Relaxed structures from a DFT study of V on Ti's site at the prismatic ⟨a⟩ edge dislocation in Ti (P63/mmc)

They can include metastable forms and reference structures, such as a clean host or a free molecule. Learned potentials proposed many of the starting structures, and made any amorphous part.

The defect in the dipole's cell (Ti647V), relaxed in PBEsol with the first 418 atoms held:
648
Lattice="39.0903 0 0 1.3669 30.2865 0 0 0 9.1859" pbc="T T T"
Ti 32.385 1.411 0.001
Ti 23.411 1.481 0.001
Ti 35.373 1.464 0.001
Ti 38.375 1.549 0.001
Ti 20.424 1.571 0.001
Ti 2.349 1.72 0.001
Ti 17.387 1.731 0.001
Ti 5.351 1.794 0.001
Ti 8.366 1.8 0.001
Ti 11.387 1.804 0.001
Ti 14.396 1.802 0.001
Ti 24.913 3.932 0.001
Ti 27.893 3.876 0.001
Ti 30.874 3.868 0.001
Ti 33.861 3.909 0.001
Ti 21.937 4.013 0.001
Ti 36.849 3.979 0.001
Ti 0.764 4.079 0.001
Ti 18.945 4.115 0.001
Ti 3.854 4.269 0.001
Ti 6.862 4.295 0.001
Ti 9.87 4.295 0.001
Ti 12.877 4.305 0.001
Ti 15.878 4.289 0.001
Ti 26.432 6.398 0.001
Ti 29.382 6.362 0.001
Ti 32.337 6.375 0.001
Ti 35.302 6.436 0.001
Ti 23.477 6.478 0.001
Ti 38.282 6.525 0.001
Ti 2.228 6.642 0.002
Ti 20.506 6.574 0.001
Ti 17.483 6.685 0.001
Ti 5.391 6.898 0.001
Ti 8.375 6.884 0.002
Ti 11.351 6.891 0.001
Ti 14.333 6.92 0.001
Ti 27.943 8.894 0.002
Ti 30.827 8.877 0.002
Ti 33.71 8.913 0.002
Ti 25.071 8.961 0.001
Ti 36.578 9 0.001
Ti 22.211 9.059 0.001
Ti 39.423 9.109 0.001
Ti 19.377 9.171 0.001
Ti 3.113 9.296 0.001
Ti 16.602 9.344 0.001
Ti 5.839 9.607 0.001
Ti 8.523 9.632 0
Ti 11.192 9.638 0.001
Ti 13.875 9.627 0
Ti 37.869 11.627 0.001
Ti 1.561 11.802 0.001
Ti 18.141 11.864 0.001
Ti 4.327 12.024 0.001
Ti 15.372 12.058 0
Ti 7.117 12.158 0
Ti 9.85 12.176 0
Ti 12.583 12.172 0
Ti 39.161 14.312 0.001
Ti 2.85 14.49 0
Ti 16.836 14.532 0
Ti 5.649 14.619 0
Ti 14.035 14.642 0
Ti 8.451 14.713 0
Ti 11.234 14.721 0
Ti 1.383 16.986 0.001
Ti 4.19 17.102 0
Ti 15.478 17.134 0
Ti 7.008 17.199 0
Ti 12.66 17.216 0
Ti 9.834 17.254 0
Ti 2.712 19.585 0
Ti 5.546 19.679 0
Ti 8.393 19.742 0
Ti 14.098 19.705 0
Ti 11.25 19.751 0
Ti 1.205 22.046 0.001
Ti 4.048 22.139 0
Ti 6.919 22.209 0
Ti 9.806 22.24 0
Ti 12.693 22.23 0
Ti 15.567 22.177 0
Ti 2.381 24.583 0.001
Ti 17.145 24.63 0.001
Ti 5.343 24.656 0.001
Ti 8.299 24.703 0.001
Ti 11.252 24.716 0.001
Ti 14.201 24.69 0
Ti 39.858 26.967 0.001
Ti 3.774 27.076 0.001
Ti 6.763 27.138 0.001
Ti 15.732 27.129 0.001
Ti 9.754 27.17 0.001
Ti 12.748 27.167 0.001
Ti 38.268 29.313 0.001
Ti 2.236 29.48 0.001
Ti 20.234 29.476 0.001
Ti 5.241 29.573 0.001
Ti 8.236 29.614 0.001
Ti 11.249 29.623 0.001
Ti 14.257 29.614 0.001
Ti 17.243 29.571 0.001
Ti 33.896 0.686 2.298
Ti 21.884 0.766 2.297
Ti 36.899 0.769 2.298
Ti 0.867 0.935 2.298
Ti 18.854 0.921 2.297
Ti 3.864 1.004 2.298
Ti 6.856 1.041 2.298
Ti 9.875 1.048 2.298
Ti 12.889 1.037 2.298
Ti 15.872 0.995 2.297
Ti 26.385 3.129 2.298
Ti 29.379 3.104 2.298
Ti 32.376 3.125 2.298
Ti 23.403 3.187 2.298
Ti 35.368 3.178 2.298
Ti 20.412 3.292 2.297
Ti 38.373 3.281 2.298
Ti 2.346 3.454 2.298
Ti 5.339 3.489 2.298
Ti 8.357 3.471 2.298
Ti 11.383 3.473 2.298
Ti 14.395 3.491 2.297
Ti 17.376 3.454 2.297
Ti 24.949 5.619 2.298
Ti 27.9 5.572 2.298
Ti 30.854 5.567 2.298
Ti 33.814 5.604 2.298
Ti 22 5.694 2.297
Ti 36.776 5.669 2.298
Ti 0.678 5.772 2.298
Ti 19.022 5.796 2.297
Ti 3.771 5.925 2.298
Ti 6.843 5.861 2.298
Ti 9.865 5.852 2.298
Ti 12.887 5.869 2.298
Ti 15.95 5.94 2.297
Ti 29.377 8.042 2.298
Ti 23.627 8.146 2.298
Ti 26.494 8.072 2.298
Ti 32.266 8.056 2.298
Ti 35.148 8.111 2.298
Ti 20.787 8.239 2.297
Ti 38.002 8.199 2.298
Ti 1.756 8.311 2.298
Ti 7.156 8.42 2.299
Ti 9.861 8.409 2.297
Ti 12.566 8.43 2.298
Ti 17.958 8.35 2.297
Ti 4.507 8.522 2.297
Ti 15.214 8.545 2.297
Ti 36.501 10.655 2.298
Ti 19.467 10.822 2.297
Ti 39.325 10.765 2.298
Ti 3.027 10.933 2.298
Ti 8.491 11.031 2.296
Ti 11.216 11.036 2.297
Ti 16.682 10.976 2.297
Ti 5.783 11.106 2.297
Ti 13.925 11.126 2.296
Ti 37.844 13.247 2.298
Ti 1.539 13.408 2.297
Ti 18.159 13.468 2.297
Ti 4.312 13.583 2.297
Ti 15.382 13.616 2.296
Ti 7.101 13.678 2.296
Ti 9.845 13.676 2.296
Ti 12.59 13.691 2.296
Ti 39.16 15.911 2.297
Ti 2.842 16.089 2.297
Ti 16.836 16.133 2.297
Ti 5.642 16.208 2.297
Ti 14.029 16.231 2.296
Ti 8.444 16.283 2.297
Ti 11.225 16.29 2.296
Ti 1.352 18.601 2.297
Ti 4.16 18.729 2.297
Ti 6.988 18.82 2.297
Ti 12.653 18.835 2.297
Ti 15.484 18.76 2.297
Ti 9.82 18.866 2.297
Ti 2.621 21.239 2.297
Ti 5.482 21.335 2.297
Ti 8.358 21.395 2.297
Ti 11.242 21.402 2.297
Ti 14.12 21.357 2.297
Ti 39.953 23.716 2.297
Ti 3.851 23.811 2.297
Ti 15.668 23.847 2.297
Ti 6.816 23.886 2.297
Ti 9.772 23.919 2.297
Ti 12.721 23.905 2.297
Ti 38.375 26.168 2.297
Ti 2.291 26.268 2.297
Ti 5.279 26.346 2.297
Ti 17.201 26.312 2.297
Ti 8.265 26.399 2.297
Ti 11.247 26.414 2.297
Ti 14.226 26.38 2.297
Ti 36.784 28.528 2.297
Ti 39.85 28.698 2.297
Ti 3.764 28.789 2.297
Ti 6.75 28.849 2.297
Ti 15.731 28.833 2.297
Ti 18.706 28.764 2.297
Ti 9.744 28.885 2.297
Ti 12.745 28.879 2.297
Ti 32.385 1.41 4.594
Ti 23.411 1.481 4.594
Ti 35.373 1.464 4.594
Ti 38.375 1.549 4.594
Ti 20.424 1.571 4.594
Ti 2.349 1.72 4.594
Ti 17.387 1.73 4.594
Ti 5.351 1.794 4.594
Ti 8.366 1.8 4.594
Ti 11.387 1.803 4.594
Ti 14.396 1.802 4.594
Ti 24.913 3.932 4.594
Ti 27.893 3.875 4.594
Ti 30.874 3.868 4.594
Ti 33.861 3.909 4.594
Ti 21.937 4.013 4.594
Ti 36.849 3.979 4.594
Ti 0.764 4.079 4.594
Ti 18.945 4.115 4.594
Ti 3.854 4.269 4.594
Ti 6.862 4.295 4.594
Ti 9.87 4.295 4.594
Ti 12.877 4.305 4.594
Ti 15.878 4.289 4.594
Ti 26.432 6.398 4.594
Ti 29.382 6.362 4.594
Ti 32.337 6.375 4.594
Ti 35.302 6.436 4.594
Ti 23.477 6.478 4.594
Ti 38.282 6.525 4.594
Ti 2.228 6.642 4.595
Ti 20.506 6.574 4.594
Ti 17.483 6.685 4.594
Ti 5.39 6.898 4.594
Ti 8.375 6.884 4.595
Ti 11.351 6.89 4.594
Ti 14.332 6.92 4.594
Ti 27.943 8.894 4.594
Ti 30.827 8.877 4.595
Ti 33.71 8.913 4.595
Ti 25.071 8.961 4.594
Ti 36.578 9 4.594
Ti 22.211 9.059 4.594
Ti 39.423 9.109 4.594
Ti 19.377 9.171 4.594
Ti 3.113 9.296 4.594
Ti 16.602 9.344 4.594
Ti 5.839 9.607 4.594
Ti 8.523 9.632 4.593
Ti 11.192 9.638 4.594
Ti 13.875 9.628 4.593
Ti 37.869 11.626 4.594
Ti 1.561 11.802 4.594
Ti 18.142 11.864 4.594
Ti 4.327 12.024 4.593
Ti 15.372 12.058 4.593
Ti 7.117 12.158 4.593
Ti 9.85 12.176 4.593
Ti 12.583 12.172 4.593
Ti 39.161 14.313 4.594
Ti 2.85 14.49 4.593
Ti 16.836 14.532 4.593
Ti 5.649 14.619 4.593
Ti 14.035 14.642 4.593
Ti 8.451 14.714 4.593
Ti 11.234 14.721 4.593
Ti 1.383 16.986 4.594
Ti 4.19 17.102 4.593
Ti 15.478 17.134 4.593
Ti 7.008 17.199 4.593
Ti 12.66 17.216 4.593
Ti 9.834 17.254 4.593
Ti 2.712 19.585 4.593
Ti 5.546 19.679 4.593
Ti 8.393 19.742 4.593
Ti 14.098 19.705 4.593
Ti 11.25 19.751 4.593
Ti 1.205 22.046 4.594
Ti 4.048 22.139 4.593
Ti 6.919 22.209 4.593
Ti 9.806 22.24 4.593
Ti 12.693 22.23 4.593
Ti 15.567 22.177 4.593
Ti 2.381 24.582 4.593
Ti 17.145 24.63 4.593
Ti 5.343 24.656 4.594
Ti 8.299 24.703 4.593
Ti 11.252 24.716 4.593
Ti 14.201 24.69 4.593
Ti 39.858 26.967 4.594
Ti 3.774 27.076 4.594
Ti 6.763 27.138 4.594
Ti 15.732 27.129 4.594
Ti 9.754 27.17 4.594
Ti 12.748 27.167 4.594
Ti 38.268 29.313 4.594
Ti 2.236 29.48 4.594
Ti 20.234 29.476 4.594
Ti 5.241 29.573 4.594
Ti 8.236 29.614 4.594
Ti 11.249 29.623 4.594
Ti 14.257 29.615 4.594
Ti 17.243 29.571 4.594
Ti 33.896 0.685 6.891
Ti 21.884 0.766 6.89
Ti 36.899 0.769 6.89
Ti 0.867 0.935 6.891
Ti 18.854 0.92 6.89
Ti 3.864 1.004 6.89
Ti 6.856 1.041 6.891
Ti 9.875 1.048 6.891
Ti 12.889 1.037 6.89
Ti 15.872 0.995 6.89
Ti 26.385 3.129 6.891
Ti 29.379 3.104 6.891
Ti 32.376 3.125 6.891
Ti 23.403 3.187 6.89
Ti 35.368 3.178 6.891
Ti 20.412 3.292 6.89
Ti 38.373 3.281 6.891
Ti 2.346 3.454 6.891
Ti 5.339 3.489 6.891
Ti 8.357 3.471 6.891
Ti 11.383 3.473 6.891
Ti 14.395 3.491 6.89
Ti 17.376 3.454 6.89
Ti 24.949 5.619 6.891
Ti 27.901 5.572 6.891
Ti 30.854 5.567 6.891
Ti 33.814 5.604 6.891
Ti 22 5.694 6.89
Ti 36.776 5.669 6.891
Ti 0.678 5.773 6.891
Ti 19.022 5.796 6.89
Ti 3.771 5.925 6.891
Ti 6.843 5.861 6.89
Ti 9.865 5.852 6.891
Ti 12.887 5.869 6.891
Ti 15.95 5.94 6.89
Ti 29.377 8.042 6.891
Ti 23.627 8.146 6.891
Ti 26.494 8.072 6.891
Ti 32.266 8.056 6.891
Ti 35.148 8.111 6.891
Ti 20.787 8.239 6.89
Ti 38.002 8.199 6.891
Ti 1.756 8.311 6.891
Ti 7.156 8.42 6.893
Ti 9.861 8.409 6.89
Ti 12.566 8.43 6.89
Ti 17.958 8.35 6.89
Ti 4.507 8.522 6.89
Ti 15.214 8.545 6.89
Ti 36.501 10.655 6.891
Ti 19.467 10.822 6.89
Ti 39.325 10.765 6.891
Ti 3.027 10.933 6.891
Ti 8.491 11.031 6.889
Ti 11.216 11.037 6.89
Ti 16.682 10.977 6.89
Ti 5.783 11.106 6.89
Ti 13.925 11.126 6.889
Ti 37.844 13.247 6.891
Ti 1.539 13.408 6.89
Ti 18.159 13.468 6.89
Ti 4.312 13.583 6.89
Ti 15.382 13.616 6.889
Ti 7.101 13.678 6.889
Ti 9.845 13.676 6.89
Ti 12.59 13.691 6.889
Ti 39.16 15.911 6.89
Ti 2.842 16.089 6.89
Ti 16.835 16.133 6.89
Ti 5.642 16.209 6.89
Ti 14.029 16.231 6.89
Ti 8.444 16.283 6.89
Ti 11.226 16.29 6.89
Ti 1.352 18.601 6.89
Ti 4.16 18.729 6.89
Ti 6.988 18.82 6.89
Ti 12.653 18.835 6.89
Ti 15.484 18.76 6.89
Ti 9.82 18.866 6.89
Ti 2.621 21.239 6.89
Ti 5.482 21.335 6.89
Ti 8.358 21.395 6.89
Ti 11.242 21.402 6.89
Ti 14.12 21.357 6.89
Ti 39.953 23.716 6.89
Ti 3.851 23.811 6.89
Ti 15.668 23.847 6.89
Ti 6.816 23.886 6.89
Ti 9.772 23.919 6.89
Ti 12.721 23.905 6.89
Ti 38.375 26.168 6.89
Ti 2.291 26.268 6.89
Ti 5.279 26.346 6.89
Ti 17.201 26.312 6.89
Ti 8.265 26.399 6.89
Ti 11.247 26.414 6.89
Ti 14.226 26.38 6.89
Ti 36.784 28.528 6.89
Ti 39.85 28.698 6.89
Ti 3.764 28.789 6.89
Ti 6.75 28.849 6.89
Ti 15.731 28.832 6.89
Ti 18.706 28.764 6.89
Ti 9.744 28.885 6.89
Ti 12.745 28.879 6.89
Ti 26.391 1.419 -0.001
Ti 29.387 1.387 0.002
Ti 29.385 11.42 0.004
Ti 32.224 11.432 0.003
Ti 26.554 11.48 0.003
Ti 35.054 11.51 0.002
Ti 23.729 11.576 0.003
Ti 20.923 11.704 0.001
Ti 27.992 14.014 0.004
Ti 30.786 13.973 0.006
Ti 33.584 14.035 0.004
Ti 25.191 14.104 0.005
Ti 36.386 14.144 0.003
Ti 22.402 14.233 0.002
Ti 19.621 14.386 0.002
Ti 26.639 16.632 0.01
Ti 29.399 16.575 0.01
Ti 32.136 16.576 0.007
Ti 34.922 16.657 0.004
Ti 23.86 16.762 0.009
Ti 37.692 16.822 0.001
Ti 21.082 16.904 0
Ti 33.459 19.149 0.005
Ti 30.759 19.228 0.003
Ti 36.204 19.307 -0.001
Ti 19.756 19.527 0.001
Ti 38.985 19.47 0.002
Ti 16.933 19.626 0.001
Ti 34.723 21.739 0.013
Ti 29.394 21.849 0.036
Ti 24.076 21.878 0.004
Ti 32.08 21.853 0.015
Ti 37.459 21.935 0.003
Ti 21.263 21.997 0.002
Ti 26.224 24.336 0.023
Ti 32.288 24.412 -0.001
Ti 20.102 24.548 0.002
Ti 38.475 24.481 0.002
Ti 24.743 26.784 0.003
Ti 30.76 26.796 0.006
Ti 33.796 26.78 0.002
Ti 36.794 26.792 0
Ti 21.706 26.944 -0.001
Ti 18.711 27.057 -0.001
Ti 29.246 29.227 -0.001
Ti 32.27 29.221 0.001
Ti 26.249 29.257 0.003
Ti 35.272 29.253 0.002
Ti 28.057 19.202 0.057
Ti 24.878 0.684 2.297
Ti 27.871 0.654 2.297
Ti 30.893 0.653 2.297
Ti 27.948 10.547 2.299
Ti 30.805 10.534 2.299
Ti 25.107 10.613 2.298
Ti 33.66 10.572 2.299
Ti 22.278 10.709 2.298
Ti 29.373 13.037 2.301
Ti 26.55 13.102 2.301
Ti 32.209 13.055 2.301
Ti 35.031 13.139 2.299
Ti 23.739 13.202 2.299
Ti 20.942 13.325 2.297
Ti 30.775 15.545 2.303
Ti 27.98 15.588 2.303
Ti 33.579 15.624 2.3
Ti 25.188 15.7 2.3
Ti 36.379 15.743 2.299
Ti 22.398 15.84 2.297
Ti 19.621 15.998 2.297
Ti 29.392 18.087 2.311
Ti 32.121 18.098 2.302
Ti 26.643 18.177 2.31
Ti 34.901 18.212 2.299
Ti 23.884 18.377 2.296
Ti 37.664 18.415 2.298
Ti 21.117 18.522 2.295
Ti 18.311 18.655 2.296
Ti 30.672 20.637 2.291
Ti 33.376 20.636 2.301
Ti 25.521 20.875 2.266
Ti 36.111 20.916 2.299
Ti 22.683 21.033 2.292
Ti 38.876 21.121 2.298
Ti 19.85 21.174 2.295
Ti 16.993 21.278 2.296
Ti 27.813 23.252 2.292
Ti 30.781 23.389 2.301
Ti 33.752 23.36 2.296
Ti 24.637 23.563 2.297
Ti 36.906 23.602 2.297
Ti 21.627 23.661 2.294
Ti 18.63 23.758 2.296
Ti 26.265 25.976 2.298
Ti 29.235 25.961 2.295
Ti 32.269 25.976 2.297
Ti 35.28 25.987 2.297
Ti 23.176 26.117 2.295
Ti 20.178 26.228 2.296
Ti 24.733 28.515 2.296
Ti 27.738 28.463 2.296
Ti 30.751 28.474 2.296
Ti 33.778 28.472 2.297
Ti 21.698 28.667 2.296
V 28.108 20.573 2.364
Ti 26.391 1.419 4.596
Ti 29.387 1.386 4.593
Ti 29.386 11.419 4.596
Ti 32.224 11.432 4.596
Ti 26.553 11.479 4.596
Ti 35.054 11.51 4.595
Ti 23.729 11.576 4.594
Ti 20.923 11.704 4.594
Ti 27.992 14.01 4.598
Ti 30.787 13.972 4.599
Ti 33.585 14.035 4.596
Ti 25.19 14.104 4.597
Ti 36.386 14.144 4.595
Ti 22.402 14.232 4.594
Ti 19.622 14.386 4.592
Ti 26.636 16.625 4.603
Ti 29.404 16.568 4.603
Ti 32.138 16.573 4.598
Ti 34.922 16.657 4.595
Ti 23.861 16.76 4.585
Ti 37.692 16.822 4.596
Ti 21.082 16.904 4.594
Ti 18.288 17.034 4.595
Ti 33.459 19.15 4.597
Ti 28.063 19.163 4.612
Ti 30.759 19.227 4.589
Ti 25.329 19.26 4.577
Ti 36.205 19.306 4.598
Ti 22.559 19.405 4.605
Ti 19.757 19.527 4.591
Ti 38.986 19.47 4.593
Ti 16.933 19.626 4.592
Ti 26.8 21.726 4.569
Ti 34.724 21.738 4.582
Ti 29.403 21.844 4.573
Ti 24.081 21.881 4.571
Ti 32.084 21.852 4.595
Ti 37.459 21.935 4.594
Ti 21.265 21.998 4.582
Ti 18.429 22.095 4.593
Ti 26.21 24.331 4.573
Ti 35.351 24.339 4.596
Ti 23.095 24.446 4.601
Ti 29.252 24.407 4.587
Ti 32.288 24.413 4.596
Ti 20.102 24.548 4.588
Ti 38.475 24.481 4.592
Ti 24.742 26.786 4.588
Ti 27.732 26.783 4.601
Ti 30.76 26.796 4.588
Ti 33.796 26.78 4.593
Ti 36.794 26.792 4.595
Ti 21.705 26.944 4.592
Ti 18.711 27.057 4.594
Ti 29.246 29.226 4.594
Ti 32.27 29.221 4.593
Ti 23.266 29.319 4.596
Ti 26.248 29.257 4.59
Ti 35.273 29.253 4.593
Ti 24.874 0.682 6.89
Ti 27.877 0.655 6.89
Ti 30.892 0.654 6.891
Ti 27.948 10.547 6.892
Ti 30.805 10.534 6.892
Ti 25.106 10.612 6.892
Ti 33.66 10.572 6.892
Ti 22.278 10.709 6.891
Ti 29.373 13.036 6.894
Ti 26.549 13.101 6.893
Ti 32.209 13.053 6.894
Ti 35.032 13.137 6.892
Ti 23.739 13.198 6.892
Ti 20.94 13.324 6.89
Ti 30.778 15.544 6.898
Ti 27.978 15.589 6.894
Ti 33.58 15.621 6.894
Ti 25.182 15.697 6.896
Ti 36.379 15.74 6.892
Ti 22.402 15.837 6.89
Ti 19.621 15.99 6.889
Ti 29.396 18.084 6.907
Ti 32.126 18.091 6.895
Ti 26.642 18.164 6.904
Ti 34.905 18.205 6.892
Ti 23.88 18.331 6.887
Ti 37.667 18.419 6.891
Ti 21.099 18.517 6.888
Ti 18.307 18.66 6.889
Ti 28.116 20.62 6.921
Ti 30.755 20.625 6.883
Ti 33.409 20.628 6.895
Ti 25.391 20.824 6.864
Ti 36.109 20.933 6.892
Ti 22.663 21.068 6.883
Ti 38.875 21.119 6.891
Ti 19.85 21.174 6.887
Ti 16.99 21.277 6.889
Ti 33.742 23.348 6.889
Ti 27.786 23.369 6.88
Ti 30.768 23.384 6.894
Ti 24.685 23.53 6.895
Ti 36.917 23.607 6.89
Ti 21.602 23.659 6.887
Ti 18.626 23.763 6.889
Ti 26.242 25.961 6.889
Ti 29.261 25.971 6.888
Ti 32.269 25.978 6.89
Ti 35.276 25.985 6.89
Ti 23.18 26.125 6.887
Ti 20.182 26.224 6.889
Ti 24.742 28.508 6.89
Ti 27.732 28.472 6.888
Ti 30.755 28.469 6.89
Ti 33.781 28.472 6.89
Ti 21.695 28.666 6.889
Ti 26.775 21.754 9.083
Ti 18.288 17.034 9.184
Ti 25.324 19.257 9.181
Ti 22.558 19.405 9.172
Ti 18.428 22.094 9.183
Ti 35.352 24.339 9.185
Ti 23.093 24.447 9.172
Ti 29.251 24.406 9.182
Ti 27.735 26.787 9.176
Ti 23.267 29.319 9.184
